Crystal record: TiTe3Se (Ama2)

TiTe3Se was modelled from HfTe4 (P4/mcc; itself a constructed crystal) by replacing 25% of the Te by Se in an ordered pattern, then replacing Hf by Ti.

The geometry is from r2SCAN (our DFT code, 500 eV cutoff) under symmetry constraints. Values from the hybrid HSE06 (our DFT code), PBEsol (our DFT code) and the machine-learned potential SevenNet-l3i5 follow a separate relaxation.

Computing times, on virtual CPUs of a shared AMD EPYC server
Method | k-points | One run
r2SCAN (our DFT code) | 5×5×4 | 1.9 min on 1 CPU
PBEsol (our DFT code) | 5×5×4 | 50 s on 1 CPU
mTASK (VASP) | 5×5×4 | not given
MS2 (GPAW) | 5×5×4 | not given
HSE06 (our DFT code) | 5×5×4 | 3.5 min on 6 CPUs
SevenNet-l3i5 | n/a | under 1 s on 1 CPU
PBEsol+DMFT (w2dynamics) | 6×6×6 | not given
One run is the wall time to compute the 10-atom cell from scratch, at fixed geometry with those k-points, plus any analysis of its bands, orbitals and charges, which differs between methods. DMFT's k-points and times are for primitive cells, which can have fewer atoms, and one run covers its bands and all the iterations of its loop.

HSE06 tends to make a metal's bands too wide and its moments too large, so a GGA is often nearer to measurement. The density of states is a broadened average over interpolated bands, and can be 20% or more from the value at the Fermi level itself.

The crystal is orthorhombic (Ama2). Its primitive cell in fractional coordinates:
a, b, c = 6.37, 6.37, 7.002 Å; α, β, γ = 90°, 90°, 92.65°
Te 0.1328 0.3434 0
Te 0.8436 0.6783 0
Te 0.6689 0.1383 0
Te 0.1383 0.6689 0.5
Te 0.6783 0.8436 0.5
Te 0.3434 0.1328 0.5
Se 0.2971 0.89 0
Se 0.89 0.2971 0.5
Ti 0.0038 0.0038 0.25
Ti 0.0038 0.0038 0.75

At 0 K, PBEsol finds no imaginary vibration at the zone centre, though SevenNet-l3i5 finds a vibration that is very soft or unstable.

Property | r2SCAN | HSE06 | PBEsol | SevenNet-l3i5
Formation energy (eV/atom) | −0.525 | −0.531 | −0.505 | −0.536
Volume per atom (Å³) | 28.38 | 27.67 | 26.09 | 29.40
Bulk modulus (GPa) | 32 | 36 | 37 | 18
Density of states at E_F (states/eV per atom) | 0.24 | 0.12 | 0.32 | n/a
Shear modulus (GPa) | 24 | 26 | 22 | 10
Debye temperature from elasticity (K) | 215 | 224 | 207 | 139
Highest phonon at Γ (cm⁻¹) | n/a | 284 | 286 | 223

It has no band gap in r2SCAN, and the states at the Fermi level are mainly Ti d and Te p. It has none in HSE06 either. Dynamical mean-field theory (PBEsol+DMFT in w2dynamics; U = 3.7 eV and J = 0.57 eV on Ti d; a static U of 3 eV on Se p and 2 eV on Te p) describes the paramagnet at 600 K. Such results depend on U and J, and some true Mott insulators stay metals. The paramagnet is a Fermi liquid. It has a mass enhancement of 1.1 and no large unscreened d moment.